Relaxed surfaces of OSc2Cd2 (P-3m1)

Miller indices refer to the conventional cell with roughly a = 3.2 Å, c = 9.7 Å. A slab's termination, or an adsorbate's site, needn't be the most stable one. Unless it was free, the lattice is the bulk crystal's, which may come from another functional.

A (0001) slab (4 Cd, 2 O and 4 Sc atoms), relaxed in r2SCAN+rVV10:
10
Lattice="3.2223 0 0 -1.6112 2.7906 0 0 0 31.7531" pbc="T T F"
Cd 0 1.86 7.446
Sc 1.611 0.93 9.824
O 0 0 11.092
Sc 0 1.86 12.277
Cd 1.611 0.93 14.675
Cd 0 1.86 17.078
Sc 1.611 0.93 19.476
O 0 0 20.662
Sc 0 1.86 21.929
Cd 1.611 0.93 24.307

A (01-11) slab (12 Cd, 6 O and 12 Sc atoms), relaxed in r2SCAN+rVV10:
30
Lattice="3.2223 0 0 -1.6112 10.0232 0 0 0 29.8631" pbc="T T F"
Cd 1.611 6.103 7.627
Sc 0 8.624 7.763
O 1.611 10.002 8.152
Sc 1.611 1.378 8.819
Cd 0 3.962 8.965
Cd 0 6.811 10.242
Sc 1.611 9.375 10.359
O 1.611 0.791 10.918
Sc 0 2.193 11.438
Cd 1.611 4.747 11.702
Cd 1.611 7.6 12.836
Sc 1.611 0.142 13.019
O 0 1.555 13.599
Sc 1.611 2.975 14.145
Cd 0 5.537 14.371
Cd 0 8.371 15.492
Sc 0 0.91 15.718
O 1.611 2.33 16.264
Sc 0 3.743 16.844
Cd 1.611 6.308 17.027
Cd 1.611 9.161 18.162
Sc 1.611 1.692 18.426
O 0 3.094 18.945
Sc 1.611 4.533 19.504
Cd 0 7.097 19.621
Cd 0 9.946 20.898
Sc 0 2.507 21.044
O 1.611 3.906 21.711
Sc 0 5.284 22.101
Cd 1.611 7.805 22.236

A (01-12) slab (12 Cd, 6 O and 12 Sc atoms), relaxed in r2SCAN+rVV10:
30
Lattice="3.2223 0 0 0 11.1277 0 0 0 27.3765" pbc="T T F"
Sc 0 8.279 7.535
Cd 1.611 2.763 7.57
O 1.611 9.714 7.586
Cd 1.611 5.736 7.765
Sc 0 0.111 7.91
Cd 0 4.098 9.877
Sc 1.611 9.633 9.872
O 0 0.02 10.103
Sc 1.611 1.512 10.263
Cd 0 7.089 10.296
Cd 1.611 5.452 12.273
Sc 0 11.017 12.283
O 1.611 1.401 12.493
Sc 0 2.915 12.675
Cd 1.611 8.478 12.691
Sc 1.611 1.284 14.701
Cd 0 6.849 14.685
O 0 2.798 14.883
Sc 1.611 4.31 15.093
Cd 0 9.875 15.103
Sc 0 2.687 17.114
Cd 1.611 8.238 17.08
O 1.611 4.179 17.274
Cd 1.611 0.101 17.5
Sc 0 5.694 17.505
Sc 1.611 4.088 19.467
Cd 0 9.591 19.611
Cd 0 1.436 19.807
O 0 5.613 19.79
Sc 1.611 7.048 19.842

A (01-13) slab (12 Cd, 6 O and 12 Sc atoms), relaxed in r2SCAN+rVV10:
30
Lattice="3.2223 0 0 -1.6112 12.7579 0 0 0 27.363" pbc="T T F"
Cd 0 4.001 7.601
Sc 1.611 1.51 8.394
O 1.611 12.721 8.367
Sc 0 11.302 8.581
Cd 1.611 8.869 9.288
Cd 1.611 5.853 9.534
Sc 0 3.377 10.438
Sc 0 0.316 10.632
O 1.611 1.856 10.572
Cd 0 10.646 11.523
Cd 0 7.589 11.595
Sc 1.611 5.192 12.53
Sc 1.611 2.142 12.733
O 0 3.655 12.658
Cd 1.611 12.49 13.611
Cd 1.611 9.424 13.752
Sc 0 7.014 14.63
O 1.611 5.501 14.705
Sc 0 3.964 14.833
Cd 1.611 1.567 15.768
Cd 0 11.268 15.84
Sc 1.611 8.84 16.731
O 0 7.3 16.791
Sc 1.611 5.779 16.925
Cd 0 3.303 17.829
Cd 0 0.288 18.075
Sc 0 10.612 18.782
Sc 0 7.646 18.969
O 1.611 9.193 18.996
Cd 1.611 5.155 19.762
